Relaxed structures from a DFT study of CH2CHCH adsorbed on Ni(111)

They can include metastable forms and reference structures, such as a clean host or a free molecule. Learned potentials proposed many of the starting structures, and made any amorphous part.

A slab (C3H4Ni64, net moment 38.4 μB), relaxed in rev-vdW-DF2 with the first 32 atoms held:
71
Lattice="9.8909 0 0 -4.9455 8.5658 0 0 0 22.5" pbc="T T F"
Ni 0 0 6
Ni 2.473 0 6
Ni 4.946 0 6
Ni 7.418 0 6
Ni -1.236 2.141 6
Ni 1.236 2.141 6
Ni 3.709 2.141 6
Ni 6.182 2.141 6
Ni -2.473 4.283 6
Ni 0 4.283 6
Ni 2.473 4.283 6
Ni 4.946 4.283 6
Ni -3.709 6.424 6
Ni -1.236 6.424 6
Ni 1.236 6.424 6
Ni 3.709 6.424 6
Ni 0 1.428 8.019
Ni 2.473 1.428 8.019
Ni 4.946 1.428 8.019
Ni 7.418 1.428 8.019
Ni -1.236 3.569 8.019
Ni 1.236 3.569 8.019
Ni 3.709 3.569 8.019
Ni 6.182 3.569 8.019
Ni -2.473 5.71 8.019
Ni 0 5.71 8.019
Ni 2.473 5.71 8.019
Ni 4.946 5.71 8.019
Ni -3.709 7.852 8.019
Ni -1.236 7.852 8.019
Ni 1.236 7.852 8.019
Ni 3.709 7.852 8.019
Ni 1.246 0.71 10.036
Ni 3.713 0.716 10.043
Ni 6.172 0.706 10.04
Ni 8.656 0.716 10.021
Ni 0.011 2.847 10.039
Ni 2.477 2.846 10.035
Ni 4.938 2.843 10.042
Ni 7.418 2.854 10.027
Ni -1.235 5.011 10.048
Ni 1.237 4.988 10.021
Ni 3.716 4.99 10.026
Ni 6.185 4.99 10.026
Ni -2.466 7.143 10.046
Ni -0.003 7.135 10.035
Ni 2.477 7.137 10.023
Ni 4.952 7.136 10.023
Ni 6.189 2.146 12.021
Ni 8.65 2.144 12.024
Ni -2.468 4.281 12.029
Ni 0.001 4.285 12.019
Ni 2.482 4.313 12.015
Ni 4.953 4.275 12.03
Ni 1.274 6.398 12.005
Ni 3.716 6.419 12.027
Ni 6.158 6.386 12.014
Ni 2.492 8.563 12.019
Ni 4.906 8.551 12.007
Ni 1.222 2.151 12.079
Ni 3.716 2.177 12.118
Ni -1.222 6.424 12.107
Ni -2.531 8.519 12.08
Ni 0.055 8.536 12.057
C 2.575 1.476 13.473
C -1.041 7.918 13.726
H -0.053 8.474 13.863
C 2.752 0.182 14.046
H 1.82 2.11 14.012
H -0.978 6.968 14.284
H -2.916 8.375 14.783

A slab (C3H4Ni64, net moment 38.6 μB), relaxed in rev-vdW-DF2 with the first 32 atoms held:
71
Lattice="9.8909 0 0 -4.9455 8.5658 0 0 0 22.5" pbc="T T F"
Ni 0 0 6
Ni 2.473 0 6
Ni 4.946 0 6
Ni 7.418 0 6
Ni -1.236 2.141 6
Ni 1.236 2.141 6
Ni 3.709 2.141 6
Ni 6.182 2.141 6
Ni -2.473 4.283 6
Ni 0 4.283 6
Ni 2.473 4.283 6
Ni 4.946 4.283 6
Ni -3.709 6.424 6
Ni -1.236 6.424 6
Ni 1.236 6.424 6
Ni 3.709 6.424 6
Ni 0 1.428 8.019
Ni 2.473 1.428 8.019
Ni 4.946 1.428 8.019
Ni 7.418 1.428 8.019
Ni -1.236 3.569 8.019
Ni 1.236 3.569 8.019
Ni 3.709 3.569 8.019
Ni 6.182 3.569 8.019
Ni -2.473 5.71 8.019
Ni 0 5.71 8.019
Ni 2.473 5.71 8.019
Ni 4.946 5.71 8.019
Ni -3.709 7.852 8.019
Ni -1.236 7.852 8.019
Ni 1.236 7.852 8.019
Ni 3.709 7.852 8.019
Ni 1.243 0.715 10.029
Ni 3.713 0.723 10.025
Ni 6.188 0.723 10.039
Ni 8.66 0.711 10.027
Ni 7.415 2.848 10.044
Ni 0.007 2.853 10.03
Ni 4.956 2.861 10.039
Ni -1.228 4.991 10.025
Ni 1.25 4.987 10.034
Ni 3.712 4.992 10.03
Ni 6.185 4.991 10.028
Ni -2.466 7.135 10.02
Ni 0.008 7.136 10.013
Ni 2.484 7.131 10.038
Ni 4.943 7.132 10.037
Ni 2.486 2.859 10.054
Ni 0.007 0.005 12.027
Ni 7.429 0.007 12.018
Ni -1.23 2.135 12.03
Ni 1.236 2.138 12.025
Ni -2.427 4.288 12.014
Ni 0.008 4.277 12.031
Ni -3.668 6.449 12.009
Ni -1.228 6.421 12.021
Ni 1.213 6.429 12.009
Ni 0.011 8.527 12
Ni -2.472 8.556 12.015
Ni 3.721 2.095 12.058
Ni 6.179 2.142 12.113
Ni 2.447 4.3 12.129
Ni 5.009 4.316 12.082
Ni 3.721 6.436 12.086
C 3.62 4.926 13.492
C 4.795 2.709 13.749
H 3.825 2.133 13.888
H 3.434 5.883 14.045
C 4.661 4.125 14.052
H 5.594 2.184 14.3
H 5.357 4.571 14.774

A slab (C3H4Ni64, net moment 38.4 μB), relaxed in rev-vdW-DF2 with the first 32 atoms held:
71
Lattice="9.8909 0 0 -4.9455 8.5658 0 0 0 22.5" pbc="T T F"
Ni 0 0 6
Ni 2.473 0 6
Ni 4.946 0 6
Ni 7.418 0 6
Ni -1.236 2.141 6
Ni 1.236 2.141 6
Ni 3.709 2.141 6
Ni 6.182 2.141 6
Ni -2.473 4.283 6
Ni 0 4.283 6
Ni 2.473 4.283 6
Ni 4.946 4.283 6
Ni -3.709 6.424 6
Ni -1.236 6.424 6
Ni 1.236 6.424 6
Ni 3.709 6.424 6
Ni 0 1.428 8.019
Ni 2.473 1.428 8.019
Ni 4.946 1.428 8.019
Ni 7.418 1.428 8.019
Ni -1.236 3.569 8.019
Ni 1.236 3.569 8.019
Ni 3.709 3.569 8.019
Ni 6.182 3.569 8.019
Ni -2.473 5.71 8.019
Ni 0 5.71 8.019
Ni 2.473 5.71 8.019
Ni 4.946 5.71 8.019
Ni -3.709 7.852 8.019
Ni -1.236 7.852 8.019
Ni 1.236 7.852 8.019
Ni 3.709 7.852 8.019
Ni 1.251 0.707 10.034
Ni 3.708 0.711 10.044
Ni 6.173 0.702 10.047
Ni 8.661 0.712 10.027
Ni 2.493 2.84 10.043
Ni 4.948 2.842 10.035
Ni 7.424 2.849 10.027
Ni 0.012 2.852 10.025
Ni -1.224 5.01 10.047
Ni 1.245 4.99 10.025
Ni 3.718 4.989 10.026
Ni 6.192 4.989 10.028
Ni -2.462 7.134 10.032
Ni 0.006 7.143 10.042
Ni 2.479 7.137 10.024
Ni 4.954 7.137 10.027
Ni -1.217 2.138 12.028
Ni 1.244 2.13 12.009
Ni 6.224 2.156 12.017
Ni -2.457 4.273 12.022
Ni 0.02 4.268 12.027
Ni 2.484 4.278 12.019
Ni 4.959 4.285 12.021
Ni 1.277 6.403 12.013
Ni 3.716 6.417 12.025
Ni 6.152 6.396 12.018
Ni 2.502 8.559 12.023
Ni 4.944 8.562 12.027
Ni 4.99 0.012 12.115
Ni 3.752 2.167 12.137
Ni -1.224 6.397 12.088
Ni -2.517 8.522 12.086
C -1.319 7.901 13.432
H -1.309 6.887 13.94
C 4.423 0.33 14.079
C 4.063 1.74 14.054
H 3.007 1.954 14.292
H 4.754 2.406 14.583
H 5.222 0.014 14.765

A slab (C3H4Ni64, net moment 38.3 μB), relaxed in rev-vdW-DF2 with the first 32 atoms held:
71
Lattice="9.8909 0 0 -4.9455 8.5658 0 0 0 22.5" pbc="T T F"
Ni 0 0 6
Ni 2.473 0 6
Ni 4.946 0 6
Ni 7.418 0 6
Ni -1.236 2.141 6
Ni 1.236 2.141 6
Ni 3.709 2.141 6
Ni 6.182 2.141 6
Ni -2.473 4.283 6
Ni 0 4.283 6
Ni 2.473 4.283 6
Ni 4.946 4.283 6
Ni -3.709 6.424 6
Ni -1.236 6.424 6
Ni 1.236 6.424 6
Ni 3.709 6.424 6
Ni 0 1.428 8.019
Ni 2.473 1.428 8.019
Ni 4.946 1.428 8.019
Ni 7.418 1.428 8.019
Ni -1.236 3.569 8.019
Ni 1.236 3.569 8.019
Ni 3.709 3.569 8.019
Ni 6.182 3.569 8.019
Ni -2.473 5.71 8.019
Ni 0 5.71 8.019
Ni 2.473 5.71 8.019
Ni 4.946 5.71 8.019
Ni -3.709 7.852 8.019
Ni -1.236 7.852 8.019
Ni 1.236 7.852 8.019
Ni 3.709 7.852 8.019
Ni 1.246 0.71 10.044
Ni 3.711 0.715 10.026
Ni 6.176 0.705 10.042
Ni 8.659 0.711 10.024
Ni 0.018 2.843 10.037
Ni 4.949 2.852 10.026
Ni 7.426 2.851 10.021
Ni -1.23 4.994 10.023
Ni 1.242 4.987 10.026
Ni 3.714 4.984 10.027
Ni 6.189 4.995 10.029
Ni 0.005 7.143 10.04
Ni 2.478 7.131 10.028
Ni 4.952 7.135 10.028
Ni -2.469 7.15 10.046
Ni 2.477 2.836 10.056
Ni 8.65 2.136 12.017
Ni 6.221 2.158 12.014
Ni -2.464 4.279 12.025
Ni 0.006 4.275 12.018
Ni 2.482 4.279 12.014
Ni 4.958 4.284 12.028
Ni -1.232 6.385 12.015
Ni 1.248 6.408 12.025
Ni 3.711 6.409 12.03
Ni 6.18 6.406 12.024
Ni 2.478 8.549 12.02
Ni 4.918 8.54 12.01
Ni 1.199 2.124 12.139
Ni 3.777 2.16 12.094
Ni -2.492 8.548 12.123
Ni 0.01 8.542 12.088
C 3.715 0.823 13.448
H 4.58 0.322 13.975
C 2.441 0.661 14.079
C 1.435 1.714 14.07
H 1.812 2.719 14.32
H 0.504 1.472 14.595
H -2.66 8.374 14.757

A slab (C3H4Ni64, net moment 38.7 μB), relaxed in rev-vdW-DF2 with the first 32 atoms held:
71
Lattice="9.8909 0 0 -4.9455 8.5658 0 0 0 22.5" pbc="T T F"
Ni 0 0 6
Ni 2.473 0 6
Ni 4.946 0 6
Ni 7.418 0 6
Ni -1.236 2.141 6
Ni 1.236 2.141 6
Ni 3.709 2.141 6
Ni 6.182 2.141 6
Ni -2.473 4.283 6
Ni 0 4.283 6
Ni 2.473 4.283 6
Ni 4.946 4.283 6
Ni -3.709 6.424 6
Ni -1.236 6.424 6
Ni 1.236 6.424 6
Ni 3.709 6.424 6
Ni 0 1.428 8.019
Ni 2.473 1.428 8.019
Ni 4.946 1.428 8.019
Ni 7.418 1.428 8.019
Ni -1.236 3.569 8.019
Ni 1.236 3.569 8.019
Ni 3.709 3.569 8.019
Ni 6.182 3.569 8.019
Ni -2.473 5.71 8.019
Ni 0 5.71 8.019
Ni 2.473 5.71 8.019
Ni 4.946 5.71 8.019
Ni -3.709 7.852 8.019
Ni -1.236 7.852 8.019
Ni 1.236 7.852 8.019
Ni 3.709 7.852 8.019
Ni 1.239 0.707 10.025
Ni 3.718 0.705 10.022
Ni 6.19 0.727 10.047
Ni 8.661 0.706 10.024
Ni 0.005 2.852 10.022
Ni 2.48 2.853 10.023
Ni 4.961 2.853 10.034
Ni 7.423 2.859 10.046
Ni -1.235 4.99 10.037
Ni 1.245 4.998 10.021
Ni 3.729 4.99 10.04
Ni 6.188 4.999 10.041
Ni -2.468 7.128 10.036
Ni -0.003 7.129 10.041
Ni 2.481 7.136 10.028
Ni 4.962 7.127 10.042
Ni 2.476 0.029 12.014
Ni 4.958 0.001 12.02
Ni -1.196 2.101 12.014
Ni 1.245 2.135 12.025
Ni 3.689 2.115 12.006
Ni 0.053 4.265 12.009
Ni 2.468 4.28 12.018
Ni 1.253 6.424 12.026
Ni 3.714 6.429 12.02
Ni -4.94 8.557 12.029
Ni 2.481 8.563 12.029
Ni 6.183 2.14 12.107
Ni -2.401 4.235 12.078
Ni 4.907 4.255 12.054
Ni -1.21 6.433 12.083
Ni -3.702 6.458 12.116
C -2.558 5.753 13.472
C 5.998 3.635 13.731
H 5.013 4.192 13.865
C 7.154 4.46 14.047
H -1.8 6.385 14.01
H 5.932 2.686 14.289
H -2.012 4.085 14.78
